Relaxed structures: Fddd Ag2SeO4(011) on F-43m InP(110)

1 cell of Ag2SeO4(011) on 2 of InP(110), with [100] along [001]; the film is strained by +0.4% and −1.2% in the plane and +0.7% along its normal. The learned potential PET-MAD placed the film on the substrate, for up to three pairs of terminations. DFT then relaxed up to 6 Å on each side of the interface, with the rest of the substrate held and the rest of the film rigid, and the same atoms of each slab alone.

The strained slab of Fddd Ag2SeO4(011) alone (24 Ag, 48 O and 12 Se atoms), relaxed in r2SCAN+rVV10:
84
Lattice="0 5.886 0 -8.3241 0 0 0 0 38.4" pbc="T T F"
O -3.859 0.428 7.694
O -8.043 0.94 7.674
Ag -0.529 2.871 8.192
Ag -4.67 4.378 8.198
O -5.375 2.39 8.785
O -1.23 4.862 8.777
Se -4.039 1.416 8.992
Se -8.211 5.829 8.966
O -6.879 4.862 9.133
O -2.705 2.376 9.187
O -4.219 0.542 10.398
O -0.044 0.807 10.383
Ag -6.973 2.826 10.509
Ag -2.81 4.42 10.53
Ag -6.183 5.8 11.538
Ag -1.985 1.399 11.566
O -0.601 3.411 11.731
O -4.802 3.815 11.72
O -6.247 1.912 12.914
O -2.115 5.242 12.927
Se -4.901 2.875 13.082
Se -0.735 4.344 13.094
O -3.52 1.978 13.249
O -7.71 5.304 13.263
O -0.86 3.418 14.472
O -5.01 3.786 14.472
Ag -7.854 1.416 14.594
Ag -3.71 5.838 14.584
Ag -2.835 2.859 15.655
Ag -6.983 4.325 15.666
O -5.682 0.491 15.78
O -1.512 0.859 15.78
O -7.172 2.299 17.002
O -2.979 4.855 16.989
Se -5.791 1.401 17.17
Se -1.633 5.818 17.157
O -4.442 2.361 17.338
O -0.252 4.92 17.325
O -5.916 0.475 18.548
O -1.742 0.843 18.547
Ag -0.442 2.895 18.66
Ag -4.587 4.359 18.67
Ag -3.715 1.383 19.741
Ag -7.891 5.802 19.73
O -2.414 3.434 19.856
O -6.568 3.802 19.855
O -8.035 1.912 21.065
O -3.904 5.242 21.078
Se -6.689 2.875 21.233
Se -2.523 4.344 21.246
O -5.309 1.978 21.401
O -1.174 5.304 21.414
O -2.648 3.418 22.623
O -6.799 3.786 22.623
Ag -1.319 1.416 22.745
Ag -5.498 5.838 22.735
Ag -4.623 2.859 23.806
Ag -0.447 4.325 23.817
O -7.47 0.491 23.932
O -3.3 0.859 23.931
O -4.767 4.855 25.141
O -0.636 2.299 25.154
Se -7.579 1.401 25.321
Se -3.421 5.818 25.309
O -6.23 2.361 25.49
O -2.041 4.92 25.477
O -7.677 0.453 26.68
O -3.553 0.872 26.671
Ag -2.173 2.873 26.844
Ag -6.299 4.365 26.868
Ag -5.495 1.461 27.902
Ag -1.328 5.721 27.879
O -4.112 3.482 28.023
O -8.26 3.704 28.008
O -1.437 1.866 29.251
O -5.594 5.313 29.298
Se -0.113 2.845 29.427
Se -4.265 4.336 29.448
O -7.096 1.874 29.644
O -2.92 5.304 29.641
Ag -3.614 1.405 30.223
Ag -7.794 5.772 30.219
O -4.436 3.325 30.733
O -0.301 3.85 30.713
